Relaxed point defects in RbInTe2 (I4/mcm)

Each is one defect in a periodic cell, named by the atoms that it adds and removes. Nearby atoms may have rearranged, and its site needn't be the most stable one. Unless it was free, the lattice is the bulk crystal's, which may come from another functional.

One Te vacancy (In12Rb12Te23, charge +2), loosely relaxed in r2SCAN:
47
Lattice="-8.9584 8.9584 0 8.9584 8.9584 0 4.4792 4.4792 -11.1829" pbc="T T T"
Te 2.779 7.264 -11.157
Te 2.988 16.426 -11.134
In 8.971 13.451 -9.378
Rb -0.149 9.073 -9.338
Rb -4.374 13.282 -9.335
In 0.006 13.448 -9.336
Rb 4.469 13.5 -9.281
Rb 0.066 17.905 -9.28
In 4.518 17.949 -9.306
In 3.768 8.235 -8.758
Te 1.627 6.104 -7.633
Te 1.536 14.97 -7.5
Te 2.991 19.458 -7.455
Te 6.044 7.457 -7.39
Te 2.988 10.521 -7.407
Te -1.478 11.967 -7.418
Te 7.545 12.013 -7.416
Te 6.024 16.426 -7.45
In 0.137 4.607 -5.648
Rb 0.019 9.024 -5.601
Rb -4.412 13.459 -5.599
In 0.053 13.488 -5.59
Rb 4.481 13.545 -5.586
Rb 0.113 17.913 -5.581
In 4.478 17.915 -5.607
In 4.582 9.064 -5.532
Te 1.569 3.012 -3.768
Te -1.469 6.048 -3.782
Te -2.946 10.487 -3.789
Te 3.086 7.569 -3.694
Te 1.539 11.948 -3.739
Te -1.483 14.979 -3.742
Te 3.005 16.443 -3.683
Te 6.138 10.607 -3.649
In -0.727 3.758 -2.415
In -4.421 9.016 -1.858
Rb -0.032 9.073 -1.905
Rb -4.361 13.406 -1.901
In -0.018 13.42 -1.882
In 4.57 9.045 -1.809
Rb 4.341 13.524 -1.847
Rb 0.097 17.787 -1.847
Te 1.513 14.942 -0.051
Te 5.986 7.419 0.001
Te -2.926 7.463 -0.004
Te -5.978 10.513 -0.009
Te 2.941 10.464 -0.004

One Te vacancy (In12Rb12Te23, charge -2), relaxed in r2SCAN:
47
Lattice="-8.9584 8.9584 0 8.9584 8.9584 0 4.4792 4.4792 -11.1829" pbc="T T T"
Te 1.524 11.941 -11.176
Te 3.024 7.506 -11.132
Te 2.945 16.39 -11.139
In 4.84 9.321 -9.524
Rb 4.437 4.589 -9.337
Rb 0.12 8.911 -9.334
Rb 8.846 8.954 -9.266
Rb 4.472 13.325 -9.269
In -0.016 13.425 -9.312
In 8.9 13.383 -9.289
In 4.508 17.944 -9.33
Te 1.482 5.947 -7.502
Te 1.515 14.949 -7.481
Te 5.973 16.397 -7.46
Te 2.959 19.409 -7.466
Te -1.519 11.916 -7.439
Te 7.413 11.894 -7.395
Te 6.028 7.346 -7.342
Te 2.866 10.503 -7.349
In 4.43 8.908 -5.688
Rb 4.431 4.485 -5.624
Rb 0.007 8.905 -5.626
In 0.004 13.437 -5.584
Rb 4.451 13.414 -5.566
Rb -0.026 17.879 -5.561
In 4.427 17.868 -5.591
In 0.013 4.483 -5.508
Te 1.563 2.856 -3.855
Te -1.61 6.037 -3.856
Te 5.955 10.427 -3.792
Te -2.965 10.472 -3.792
Te 2.934 7.411 -3.714
Te 1.483 11.909 -3.708
Te -1.527 14.924 -3.716
Te 2.959 16.395 -3.64
Rb 4.396 4.445 -1.913
Rb -0.034 8.88 -1.918
In 4.472 8.948 -1.906
In -4.439 8.997 -1.867
Rb 8.887 9.131 -1.857
Rb 4.654 13.369 -1.852
In -0.026 13.417 -1.847
In 0.352 4.82 -1.685
Te 1.531 14.965 -0.051
Te 5.897 7.383 -0.004
Te 2.905 10.381 -0.01
Te -5.975 10.484 -0.001

One Te vacancy (In12Rb12Te23, charge +1, atomic moments summing to 0.6 μB), relaxed in r2SCAN:
47
Lattice="-8.9584 8.9584 0 8.9584 8.9584 0 4.4792 4.4792 -11.1829" pbc="T T T"
Te 2.848 7.328 -11.165
Te 2.978 16.417 -11.141
In 8.984 13.464 -9.358
Rb -0.105 9.055 -9.34
Rb -4.386 13.326 -9.335
In 0.012 13.45 -9.329
Rb 4.481 13.473 -9.278
Rb 0.033 17.911 -9.276
In 4.519 17.95 -9.324
In 3.713 8.191 -8.691
Te 1.623 6.098 -7.585
Te 1.544 14.975 -7.49
Te 6.02 16.437 -7.462
Te 2.999 19.452 -7.469
Te 6.049 7.442 -7.359
Te 2.968 10.536 -7.373
Te -1.479 11.961 -7.418
Te 7.522 11.997 -7.449
In 0.13 4.599 -5.628
Rb 0.036 8.998 -5.602
Rb -4.436 13.473 -5.602
In 0.053 13.486 -5.592
Rb 4.502 13.524 -5.583
Rb 0.088 17.937 -5.58
In 4.477 17.916 -5.604
In 4.561 9.048 -5.517
Te 1.634 2.978 -3.793
Te -1.501 6.099 -3.802
Te -2.939 10.494 -3.793
Te 3.055 7.536 -3.652
Te 6.125 10.603 -3.698
Te 1.534 11.955 -3.728
Te -1.478 14.975 -3.734
Te 3 16.439 -3.685
In -0.754 3.718 -2.502
In -4.42 9.019 -1.864
Rb -0.022 9.049 -1.911
Rb -4.384 13.415 -1.907
In -0.013 13.426 -1.87
Rb 4.401 13.517 -1.855
Rb 0.084 17.843 -1.852
In 4.58 9.054 -1.829
Te 1.526 14.958 -0.052
Te 5.981 7.422 0
Te -2.926 7.474 -0.004
Te -5.966 10.511 -0.005
Te 2.947 10.461 -0.005

One Te vacancy (In12Rb12Te23, charge -1, atomic moments summing to 0.6 μB), relaxed in r2SCAN:
47
Lattice="-8.9584 8.9584 0 8.9584 8.9584 0 4.4792 4.4792 -11.1829" pbc="T T T"
Te 2.859 7.337 -11.123
Te 2.966 16.407 -11.134
In 4.682 9.167 -9.606
Rb 4.455 4.513 -9.327
Rb 0.037 8.934 -9.326
Rb 8.904 8.963 -9.279
In -0.014 13.427 -9.32
Rb 4.482 13.378 -9.28
In 8.915 13.397 -9.29
In 4.514 17.948 -9.314
Te 1.489 5.965 -7.486
Te 6.009 7.413 -7.474
Te 2.93 10.492 -7.476
Te 1.52 14.951 -7.489
Te 2.966 19.422 -7.451
Te -1.51 11.927 -7.43
Te 7.441 11.919 -7.365
Te 5.988 16.403 -7.445
In 4.47 8.953 -5.711
Rb 4.458 4.516 -5.624
Rb 0.03 8.928 -5.622
In 0.02 13.45 -5.592
Rb 4.471 13.438 -5.564
Rb -0.005 17.9 -5.559
In 4.441 17.88 -5.584
In 0.04 4.507 -5.492
Te 2.977 7.459 -3.757
Te -2.957 10.477 -3.791
Te 5.984 10.458 -3.81
Te 1.534 2.937 -3.705
Te -1.528 6.005 -3.709
Te 1.507 11.921 -3.725
Te -1.511 14.943 -3.731
Te 2.965 16.405 -3.65
Rb -0.021 8.947 -1.913
In -4.438 9 -1.867
In 4.5 8.978 -1.913
Rb 8.896 9.035 -1.857
Rb -4.489 13.416 -1.91
In -0.018 13.419 -1.864
Rb 4.556 13.375 -1.855
In 0.117 4.586 -1.603
Te 5.892 7.386 -0.008
Te -2.951 7.46 0
Te 2.905 10.373 -0.011
Te -5.978 10.49 -0.005
Te 1.524 14.957 -0.047

One In vacancy (In11Rb12Te24, charge -3), relaxed in r2SCAN:
47
Lattice="-8.9584 8.9584 0 8.9584 8.9584 0 4.4792 4.4792 -11.1829" pbc="T T T"
Te 10.458 11.922 -11.168
Te 7.446 14.938 -11.173
Te 6.022 19.449 -11.175
Te 2.945 16.379 -11.08
Rb 4.498 4.766 -9.317
Rb 0.3 8.97 -9.316
Rb 8.602 8.972 -9.325
Rb 4.498 13.081 -9.323
In -0.018 13.415 -9.345
In 8.925 13.405 -9.311
In 4.512 17.939 -9.326
Te 1.494 5.963 -7.465
Te 1.524 14.96 -7.541
Te 6.002 16.405 -7.465
Te 2.973 19.434 -7.473
Te -1.514 11.924 -7.448
Te 7.459 11.934 -7.364
Te 6.148 7.262 -7.231
Te 2.798 10.623 -7.246
In 4.478 8.955 -5.823
Rb 4.451 4.51 -5.581
Rb 0.04 8.934 -5.581
Rb 4.476 13.446 -5.578
In 0.027 13.469 -5.614
Rb 0.011 17.915 -5.577
In 4.456 17.892 -5.619
In 0.027 4.499 -5.505
Te 3.013 7.496 -3.794
Te -2.961 10.475 -3.798
Te 5.984 10.459 -3.841
Te 1.51 2.966 -3.682
Te -1.515 5.987 -3.696
Te 1.483 11.945 -3.703
Te -1.497 14.926 -3.707
Te 2.964 16.402 -3.705
Rb 4.469 4.536 -1.886
In -4.451 8.981 -1.893
Rb 0.058 8.955 -1.89
In 4.512 8.987 -1.926
Rb 8.868 8.998 -1.883
Rb 4.519 13.342 -1.885
In -0.028 13.418 -1.821
In -0.018 4.468 -1.638
Te -1.642 2.836 -0.151
Te 1.653 6.132 -0.248
Te -5.977 10.466 -0.051
Te -2.967 7.455 -0.049

One In vacancy (In11Rb12Te24, charge -2, atomic moments summing to 0.6 μB), relaxed in r2SCAN:
47
Lattice="-8.9584 8.9584 0 8.9584 8.9584 0 4.4792 4.4792 -11.1829" pbc="T T T"
Te 10.467 11.921 -11.115
Te 7.436 14.939 -11.123
Te 2.95 16.376 -11.095
In -0.02 13.415 -9.36
Rb 4.511 4.74 -9.306
Rb 8.649 8.949 -9.316
Rb 0.244 8.989 -9.306
Rb 4.47 13.105 -9.315
In 8.924 13.405 -9.273
In 4.509 17.937 -9.337
Te 1.512 5.983 -7.47
Te -1.51 11.929 -7.457
Te 1.517 14.955 -7.548
Te 5.997 16.403 -7.477
Te 2.979 19.437 -7.483
Te 7.434 11.916 -7.374
Te 6.139 7.33 -7.196
Te 2.849 10.59 -7.222
In 4.471 8.948 -5.726
In 0.021 4.497 -5.563
Rb 4.458 4.5 -5.574
Rb 0.02 8.931 -5.573
Rb 4.478 13.45 -5.581
In 0.026 13.469 -5.616
Rb 0.023 17.92 -5.575
In 4.461 17.897 -5.629
Te -1.528 5.996 -3.758
Te -2.959 10.476 -3.805
Te 1.519 2.953 -3.75
Te 3.002 7.479 -3.672
Te 5.988 10.463 -3.68
Te 1.491 11.937 -3.719
Te -1.497 14.931 -3.716
Te 2.965 16.405 -3.719
In -4.451 8.981 -1.906
Rb 0.01 9.019 -1.882
Rb -4.416 13.439 -1.883
Rb 4.415 13.424 -1.888
Rb -0.013 17.864 -1.882
In 0.002 4.486 -1.832
In 4.492 8.966 -1.827
In -0.025 13.413 -1.838
Te 1.619 6.088 -0.297
Te -1.601 2.892 -0.242
Te -2.967 7.449 -0.06
Te -5.982 10.468 -0.064
Te 1.537 14.967 -0.005

One interstitial Rb atom (In12Rb13Te24, charge +1), relaxed in r2SCAN:
49
Lattice="-8.9584 8.9584 0 8.9584 8.9584 0 4.4792 4.4792 -11.1829" pbc="T T T"
Te 10.505 11.869 -11.179
Te 7.408 14.83 -11.179
Te 1.47 11.877 -11.111
Te 6.07 19.25 -11.076
Rb 0.214 8.526 -9.508
Rb 4.389 4.517 -9.417
In 0.257 13.81 -9.45
Rb 8.925 8.981 -9.338
In 4.361 9.127 -9.349
Rb 4.486 13.273 -9.336
In 8.868 13.252 -9.334
In 4.47 17.646 -9.332
Te 1.482 5.784 -7.499
Te 5.817 7.697 -7.457
Te 2.665 10.501 -7.456
Te -1.634 13.428 -7.467
Te 1.856 15.169 -7.517
Te 3.165 19.324 -7.459
Rb -1.86 10.297 -7.407
Te 7.382 11.787 -7.414
Te 5.981 16.079 -7.45
Rb 8.964 8.966 -5.592
In 4.31 9.073 -5.569
Rb 4.447 13.293 -5.58
In 8.918 13.292 -5.588
In 4.406 17.601 -5.578
Rb 4.378 4.576 -5.521
In 0.287 13.847 -5.505
Rb 0.249 8.46 -5.41
Te -2.922 10.283 -3.896
Te 5.982 10.479 -3.757
Te 1.434 11.892 -3.824
Te 1.55 2.911 -3.736
Te -1.555 5.86 -3.74
Te 3.024 7.431 -3.61
Te -1.386 15.056 -3.559
Te 2.932 16.264 -3.612
In 0.039 4.433 -1.895
In -4.412 8.893 -1.904
Rb -0.042 8.908 -1.859
Rb 4.463 13.339 -1.886
Rb -4.359 13.429 -1.928
In 4.573 8.969 -1.83
In 0.042 13.358 -1.831
Rb 0.078 17.943 -1.82
Te -5.878 10.578 -0.19
Te 1.5 6.012 -0.078
Te -1.445 2.938 -0.026
Te -1.536 11.805 -0.03

One interstitial Rb atom (In12Rb13Te24, charge +2, atomic moments summing to 0.6 μB), relaxed in r2SCAN:
49
Lattice="-8.9584 8.9584 0 8.9584 8.9584 0 4.4792 4.4792 -11.1829" pbc="T T T"
Te 6.057 19.248 -11.108
Te 1.393 11.891 -11.034
Rb 4.288 4.44 -9.456
Rb 0.198 8.545 -9.47
In 0.224 13.919 -9.479
In 4.435 9.019 -9.421
Rb 9.03 9.033 -9.364
In 8.874 13.246 -9.34
Rb 4.512 13.265 -9.328
In 4.486 17.648 -9.342
Te 1.479 5.781 -7.498
Te 2.846 10.361 -7.464
Te -1.783 13.672 -7.462
Te 1.85 15.156 -7.516
Te 3.165 19.312 -7.456
Te 6.048 7.718 -7.442
Rb -1.941 10.459 -7.422
Te 7.39 11.774 -7.423
Te 6.011 16.125 -7.45
Rb 4.48 13.286 -5.594
In 8.917 13.28 -5.588
In 4.422 17.6 -5.563
Rb 0.107 17.981 -5.565
Rb 4.269 4.506 -5.472
In 4.353 8.965 -5.489
In 0.263 13.953 -5.469
Rb 0.215 8.495 -5.449
Te -2.933 10.28 -3.865
Te 1.365 11.906 -3.893
Te 5.998 10.441 -3.754
Te 1.547 2.899 -3.727
Te -1.555 5.85 -3.742
Te 3.002 7.387 -3.587
Te 2.937 16.243 -3.618
Te -1.426 15.1 -3.54
In 0.034 4.419 -1.908
In -4.445 8.889 -1.89
Rb 4.448 13.314 -1.894
Rb -4.342 13.398 -1.924
Rb -0.07 8.879 -1.845
In 4.565 8.956 -1.82
In 0.009 13.358 -1.847
Rb 0.096 17.927 -1.831
Te -5.914 10.627 -0.216
Te 1.534 5.97 -0.087
Te -1.451 2.901 -0.036
Te 6.016 7.371 -0.011
Te 2.922 10.338 -0.002
Te -1.524 11.786 -0.022

One interstitial In atom (In13Rb12Te24, charge +3), relaxed in r2SCAN:
49
Lattice="-8.9584 8.9584 0 8.9584 8.9584 0 4.4792 4.4792 -11.1829" pbc="T T T"
Te 2.986 7.483 -11.151
Te 10.487 11.909 -11.158
Te 7.437 14.963 -11.157
Te 2.898 16.301 -11.161
In 0.379 13.701 -9.63
In 4.461 17.813 -9.474
Rb 4.45 4.621 -9.392
Rb 0.117 8.983 -9.368
Rb 8.864 9.046 -9.36
Rb 4.605 13.313 -9.353
In 4.527 9.02 -9.342
In 8.935 13.409 -9.335
Te -1.39 12.349 -7.601
Te 1.504 5.986 -7.528
Te 5.998 7.483 -7.474
Te 2.976 10.497 -7.479
Te 1.612 15.018 -7.493
Te 7.463 11.928 -7.418
Te 6.027 16.521 -7.389
Te 3.142 19.423 -7.436
In -2.988 10.368 -6.729
In 0.029 4.504 -5.6
Rb 4.363 4.735 -5.565
In 4.455 8.95 -5.601
Rb 8.809 8.996 -5.577
Rb 4.526 13.287 -5.573
Rb 0.261 8.822 -5.544
In 0.147 13.58 -5.499
In 3.992 17.457 -5.437
Te -3.153 10.328 -3.893
Te 1.514 2.946 -3.759
Te -1.534 5.993 -3.76
Te 5.988 10.45 -3.761
Te 1.474 11.879 -3.739
Te -1.537 14.922 -3.722
Te 2.997 7.472 -3.646
Te 2.663 16.076 -3.489
In -0.022 4.456 -1.906
Rb 4.473 4.514 -1.902
In -4.629 8.701 -1.863
Rb 0.047 8.949 -1.899
Rb 8.815 9.037 -1.856
Rb 4.547 13.253 -1.856
In -0.069 13.357 -1.881
In 4.52 8.991 -1.819
Te 1.526 5.989 -0.1
Te -2.865 7.386 -0.134
Te -5.932 10.476 -0.144
Te 1.498 14.911 -0.057

One interstitial In atom (In13Rb12Te24, charge +1), relaxed in r2SCAN:
49
Lattice="-8.9584 8.9584 0 8.9584 8.9584 0 4.4792 4.4792 -11.1829" pbc="T T T"
Te -1.545 14.913 -11.137
Te 5.737 19.297 -11.116
In 4.007 17.595 -9.451
Rb 4.304 4.652 -9.402
Rb 8.791 9.009 -9.382
Rb 4.534 13.362 -9.373
Rb 0.079 8.971 -9.344
In 4.509 8.994 -9.349
In 8.892 13.423 -9.342
In 0.165 13.589 -9.312
In -3.09 10.668 -8.094
Te 1.753 15.218 -7.595
Te 1.468 6.005 -7.513
Te 5.978 7.439 -7.481
Te 3.008 10.496 -7.482
Te 5.881 16.497 -7.522
Te 2.766 19.349 -7.491
Te 7.416 11.94 -7.422
Te -0.902 12.212 -7.084
In 0.01 4.503 -5.607
Rb 4.517 4.541 -5.621
Rb 0.096 8.958 -5.569
In 4.467 8.951 -5.612
Rb 8.846 9.006 -5.584
Rb 4.561 13.439 -5.596
In 4.245 17.806 -5.547
In 0.535 13.877 -5.377
Te -3.066 10.414 -3.861
Te 1.5 2.959 -3.761
Te -1.521 6.009 -3.765
Te 5.976 10.481 -3.768
Te 2.985 7.443 -3.71
Te -1.47 15.011 -3.743
Te 1.653 11.957 -3.631
Te 2.864 16.341 -3.605
In -0.034 4.463 -1.912
Rb 4.392 4.487 -1.932
Rb 0.012 8.915 -1.927
In 4.477 8.996 -1.869
Rb 8.899 8.982 -1.856
In -0.125 13.323 -1.924
In -4.494 8.977 -1.848
Rb 4.508 13.457 -1.826
Te -1.77 11.704 -0.225
Te 1.5 5.997 -0.099
Te -1.53 3.004 -0.001
Te 5.938 7.434 -0.009
Te -2.972 7.465 0.001
Te 2.942 10.495 -0.011

One interstitial In atom (In13Rb12Te24, charge +2, atomic moments summing to 0.6 μB), relaxed in r2SCAN:
49
Lattice="-8.9584 8.9584 0 8.9584 8.9584 0 4.4792 4.4792 -11.1829" pbc="T T T"
Te 10.484 11.903 -11.167
Te 7.439 14.957 -11.17
Te 2.986 7.474 -11.142
In 0.39 13.798 -9.609
Rb 4.488 4.578 -9.38
Rb 0.083 9.007 -9.356
In 4.418 17.823 -9.437
In 4.532 9.012 -9.336
Rb 8.884 9.039 -9.349
Rb 4.582 13.336 -9.346
In 8.935 13.405 -9.343
Te -1.246 12.338 -7.737
Te 1.507 5.976 -7.535
Te 6.006 7.479 -7.465
Te 2.986 10.483 -7.465
Te 1.69 15.099 -7.458
Te 7.46 11.928 -7.424
Te 5.965 16.441 -7.419
Te 3.061 19.391 -7.425
In -2.96 10.402 -6.725
In 0.029 4.497 -5.599
Rb 4.383 4.673 -5.575
Rb 0.219 8.823 -5.556
In 4.46 8.941 -5.595
Rb 8.839 8.989 -5.569
Rb 4.524 13.305 -5.566
In 0.154 13.589 -5.579
In 4.004 17.431 -5.451
Te 1.509 2.945 -3.753
Te -1.531 5.977 -3.758
Te -3.171 10.247 -3.84
Te 5.987 10.449 -3.753
Te 1.469 11.882 -3.778
Te -1.536 14.914 -3.763
Te 2.986 7.466 -3.647
Te 2.67 16.093 -3.458
In -0.021 4.454 -1.897
Rb 0.018 8.951 -1.906
Rb -4.472 13.437 -1.913
In -0.064 13.361 -1.912
In -4.629 8.768 -1.824
In 4.515 8.98 -1.824
Rb 8.833 9.021 -1.847
Rb 4.535 13.29 -1.847
Te 1.529 5.988 -0.093
Te -2.867 7.412 -0.079
Te -5.987 10.546 -0.103
Te -1.584 11.838 -0.008
Te 1.464 14.891 -0.047

Te in place of one Rb atom (In12Rb11Te25, charge +1), relaxed in r2SCAN:
48
Lattice="-8.9584 8.9584 0 8.9584 8.9584 0 4.4792 4.4792 -11.1829" pbc="T T T"
Te 3.019 16.409 -11.156
In 0.01 13.554 -9.467
In 4.688 17.951 -9.488
Rb -0.002 8.994 -9.416
In 4.359 8.98 -9.434
In 8.923 13.305 -9.391
Rb 4.493 13.409 -9.352
Rb 8.943 8.983 -9.225
Te -4.399 13.469 -8.118
Te 3.218 19.621 -7.691
Te 1.692 5.803 -7.633
Te 5.786 7.28 -7.603
Te -1.7 12.144 -7.631
Te 2.922 10.445 -7.492
Te 1.487 15.001 -7.533
Te 6.043 16.428 -7.528
Te 7.473 11.876 -7.413
Rb 0.012 8.876 -5.676
In -4.379 9.035 -5.675
Rb 4.465 13.463 -5.674
In -0.105 13.592 -5.653
In 0.136 4.372 -5.601
In 4.298 8.834 -5.609
Rb 0.016 17.894 -5.427
Rb 4.37 4.486 -4.877
Te -1.464 5.961 -3.88
Te 5.935 10.359 -3.882
Te 1.412 11.919 -3.947
Te -2.849 10.493 -3.81
Te 3.042 16.492 -3.82
Te -1.515 15.018 -3.679
Te 1.458 2.853 -3.625
Te 2.83 7.447 -3.634
In 0.007 13.361 -1.954
Rb 4.508 13.372 -2.036
In -0.087 4.481 -1.902
In 4.5 8.937 -1.883
In -4.423 9.037 -1.946
Rb -0.017 8.996 -1.887
Rb -4.425 13.442 -1.613
Rb 0.007 17.909 -1.324
Te 1.663 14.873 -0.238
Te -1.646 3.014 -0.057
Te 1.466 5.981 -0.056
Te -2.98 7.474 -0.061
Te -5.94 10.572 -0.11
Te 5.968 7.375 -0.042
Te 2.99 10.441 -0.012

Te in place of one Rb atom (In12Rb11Te25, charge +3), loosely relaxed in r2SCAN:
48
Lattice="-8.9584 8.9584 0 8.9584 8.9584 0 4.4792 4.4792 -11.1829" pbc="T T T"
Te 10.293 11.931 -11.164
Te -1.587 14.929 -11.171
Te 7.381 15.128 -11.179
Te 2.88 16.312 -11.162
Te 5.592 19.643 -10.93
Te 12.437 12.483 -9.389
Rb 8.827 8.846 -9.323
In 4.531 8.911 -9.341
Rb 0.117 9.062 -9.314
Rb 4.366 13.315 -9.324
In -0.074 13.449 -9.3
In 8.584 13.438 -9.327
In 4.457 17.587 -9.292
Te 1.702 5.663 -7.766
Te 5.986 7.375 -7.477
Te 1.524 14.991 -7.498
Te 6.152 16.35 -7.471
Te 2.949 19.358 -7.536
Te 3.03 10.418 -7.446
Te -1.451 11.926 -7.351
Te 7.35 11.872 -7.401
In 9.05 13.323 -5.653
Rb -4.363 13.458 -5.67
In 4.578 8.926 -5.613
Rb 8.899 8.906 -5.567
Rb 4.434 13.47 -5.61
Rb 0.223 9.071 -5.513
In 0.051 13.514 -5.547
In -4.064 8.815 -5.424
Te -1.324 6.029 -3.881
Te 1.581 2.935 -3.776
Te 6.06 10.621 -3.824
Te 3.036 16.526 -3.779
Te -2.808 10.548 -3.714
Te -1.553 15.016 -3.712
Te 3.104 7.495 -3.592
Te 1.554 12.112 -3.542
In 4.395 9.387 -2.004
In 0.062 4.471 -1.908
Rb 8.987 9.073 -1.859
Rb -4.552 13.351 -1.917
Rb 4.637 13.63 -1.936
Rb 0.042 8.919 -1.833
In -4.453 9.082 -1.831
In -0.193 13.487 -1.823
Te -1.485 2.981 -0.036
Te 1.567 5.986 -0.033
Te -3.005 7.491 -0.007

Te in place of one Rb atom (In12Rb11Te25, charge -1), relaxed in r2SCAN:
48
Lattice="-8.9584 8.9584 0 8.9584 8.9584 0 4.4792 4.4792 -11.1829" pbc="T T T"
Te 1.553 11.929 -11.171
Te 7.384 15.027 -11.17
Te 2.988 16.433 -11.137
Te 10.373 12.004 -10.919
Te 12.611 13.05 -9.822
Rb 0.055 8.973 -9.322
In 4.563 8.973 -9.329
In -0.049 13.381 -9.331
Rb 4.443 13.411 -9.307
Rb 0.008 17.864 -9.281
In 4.607 17.97 -9.336
In 8.666 13.524 -9.145
Te 1.505 14.906 -7.496
Te 6.029 16.333 -7.472
Te 1.324 6.058 -7.406
Te 6.026 7.462 -7.439
Te 3.004 10.44 -7.445
Te -1.516 11.87 -7.449
Te 2.974 19.252 -7.407
Te 7.312 11.887 -7.274
Rb 4.392 4.461 -6.06
Rb 0.017 8.939 -5.583
In 4.523 8.949 -5.57
In 0.024 13.367 -5.62
Rb 4.404 13.483 -5.57
In 4.427 17.726 -5.58
In -0.126 4.58 -5.52
Rb 0.083 17.858 -5.526
Te -2.974 10.423 -3.843
Te 6.074 10.524 -3.771
Te 1.552 11.847 -3.773
Te 1.477 3.088 -3.737
Te -1.592 6.133 -3.682
Te -1.464 14.876 -3.743
Te 3.086 7.481 -3.596
Te 2.973 16.326 -3.57
Rb -4.424 13.337 -2.012
In -0.029 4.606 -1.859
In -4.4 8.994 -1.857
Rb -0.008 9.006 -1.861
In 0.055 13.349 -1.885
Rb 4.572 13.407 -1.855
Rb 0.161 17.984 -1.859
In 4.556 9.148 -1.819
Te 1.686 14.8 -0.131
Te -1.473 3.082 -0.02
Te 1.614 6.048 -0.01
Te -5.933 10.48 -0.009

Te in place of one Rb atom (In12Rb11Te25, charge -3), loosely relaxed in r2SCAN:
48
Lattice="-8.9584 8.9584 0 8.9584 8.9584 0 4.4792 4.4792 -11.1829" pbc="T T T"
Te 3.018 7.444 -11.083
Te 1.514 11.966 -11.12
Te 3.009 16.428 -11.122
In 8.962 13.427 -9.35
Rb -0.015 8.969 -9.298
In 4.571 9.013 -9.331
In -0.059 13.496 -9.305
Rb 4.513 13.459 -9.316
Rb 0.117 18.03 -9.317
In 4.727 17.97 -9.326
Te -4.626 13.129 -9.247
Te 3.221 19.884 -7.818
Te 1.404 6.06 -7.468
Te 2.974 10.508 -7.499
Te 1.563 14.991 -7.491
Te 6.056 16.3 -7.452
Te 6.104 7.604 -7.431
Te 7.458 11.922 -7.409
Te -1.483 11.971 -7.414
Rb 4.532 4.619 -5.78
In 4.018 17.771 -5.735
In -0.049 4.58 -5.582
Rb -0.151 8.989 -5.62
In 4.46 8.993 -5.625
In 0.135 13.361 -5.597
Rb 4.444 13.49 -5.56
Rb 0.109 17.868 -5.411
Te -3.099 10.384 -3.859
Te 2.864 7.455 -3.833
Te 1.461 3.019 -3.736
Te -1.609 6.031 -3.701
Te 5.976 10.43 -3.728
Te 1.597 11.775 -3.725
Te -1.416 14.86 -3.722
Te 2.851 16.152 -3.337
Rb -4.41 13.371 -1.991
In -0.09 4.482 -1.856
In 4.325 8.94 -1.911
In -4.481 8.953 -1.892
Rb -0.151 9.011 -1.881
In 0.096 13.314 -1.865
Rb 4.6 13.313 -1.813
Rb 0.018 17.834 -1.535
Te 1.74 14.812 -0.182
Te 1.529 6.038 -0.086
Te 5.84 7.423 -0.138
Te 2.904 10.476 -0.009
Te -5.904 10.571 -0.019

Te in place of one Rb atom (In12Rb11Te25, charge +2, atomic moments summing to 0.6 μB), loosely relaxed in r2SCAN:
48
Lattice="-8.9584 8.9584 0 8.9584 8.9584 0 4.4792 4.4792 -11.1829" pbc="T T T"
Te 3.001 16.433 -11.141
In -0.006 13.564 -9.46
In 4.695 17.944 -9.481
Rb 0.002 8.981 -9.429
In 4.343 8.968 -9.421
In 8.922 13.293 -9.395
Rb 8.94 8.961 -9.272
Rb 4.48 13.424 -9.342
Te -4.409 13.462 -8.342
Te 3.241 19.657 -7.667
Te 1.724 5.774 -7.609
Te 5.756 7.237 -7.576
Te -1.755 12.169 -7.606
Te 2.922 10.45 -7.489
Te 1.487 14.988 -7.531
Te 6.049 16.43 -7.52
Te 7.469 11.877 -7.412
Rb 4.478 13.447 -5.671
Rb -0.001 8.901 -5.635
In 4.284 8.874 -5.579
In -4.35 9.02 -5.646
In 9.072 13.312 -5.58
In -0.078 13.614 -5.615
Rb 0.026 17.903 -5.462
Rb 4.383 4.497 -5.005
Te -1.445 5.965 -3.851
Te 5.963 10.359 -3.87
Te 1.414 11.927 -3.915
Te -2.86 10.5 -3.783
Te 3.029 16.493 -3.828
Te -1.526 15.027 -3.675
Te 1.482 2.869 -3.618
Te 2.847 7.444 -3.634
Rb 4.49 13.382 -2.026
In -0.065 4.477 -1.874
In 4.515 8.937 -1.878
In -4.445 9.024 -1.935
Rb -0.021 8.984 -1.864
In 0.003 13.383 -1.934
Rb -4.455 13.446 -1.671
Rb 0.005 17.903 -1.471
Te 1.655 14.898 -0.206
Te -5.985 10.548 -0.107
Te -1.608 2.954 -0.042
Te 1.479 5.963 -0.012
Te 5.997 7.388 -0.033
Te -2.993 7.472 -0.04
Te 3.009 10.449 -0.006

Te in place of one Rb atom (In12Rb11Te25, charge -2, atomic moments summing to 0.6 μB), loosely relaxed in r2SCAN:
48
Lattice="-8.9584 8.9584 0 8.9584 8.9584 0 4.4792 4.4792 -11.1829" pbc="T T T"
Te 7.385 14.96 -11.176
Te 2.981 7.44 -11.07
Te 1.504 11.955 -11.149
In 4.669 17.895 -9.429
Rb -0.013 8.991 -9.316
In 4.546 8.995 -9.312
Rb 8.996 9.032 -9.341
Rb 4.495 13.431 -9.322
In 8.95 13.436 -9.33
In -0.055 13.465 -9.303
Te -4.649 12.997 -9.139
Te 3.165 19.744 -7.835
Te 1.385 6.076 -7.457
Te 2.974 10.505 -7.484
Te 1.554 15.007 -7.51
Te 6.011 16.36 -7.462
Te 6.082 7.58 -7.424
Te -1.445 11.936 -7.384
Te 7.448 11.924 -7.403
Rb 4.515 4.629 -5.73
In 4.281 17.899 -5.665
In -0.05 4.573 -5.575
Rb -0.092 8.975 -5.614
In 4.462 8.992 -5.607
In 0.141 13.394 -5.607
Rb 4.465 13.485 -5.578
Rb 0.05 17.91 -5.436
Te 2.88 7.452 -3.81
Te -3.003 10.465 -3.812
Te 1.605 11.801 -3.76
Te 1.459 3.015 -3.73
Te -1.587 6.012 -3.674
Te 5.979 10.441 -3.719
Te -1.414 14.876 -3.738
Te 2.922 16.327 -3.526
Rb -4.453 13.426 -1.97
In -4.448 9.004 -1.874
Rb -0.065 8.969 -1.881
In 4.337 8.955 -1.903
In 0.072 13.294 -1.909
In -0.085 4.45 -1.831
Rb 4.561 13.347 -1.835
Rb 0.009 17.837 -1.503
Te 1.698 14.793 -0.2
Te 1.512 6.015 -0.071
Te 5.822 7.43 -0.115
Te -5.935 10.537 -0.005
Te -1.5 11.896 -0.004
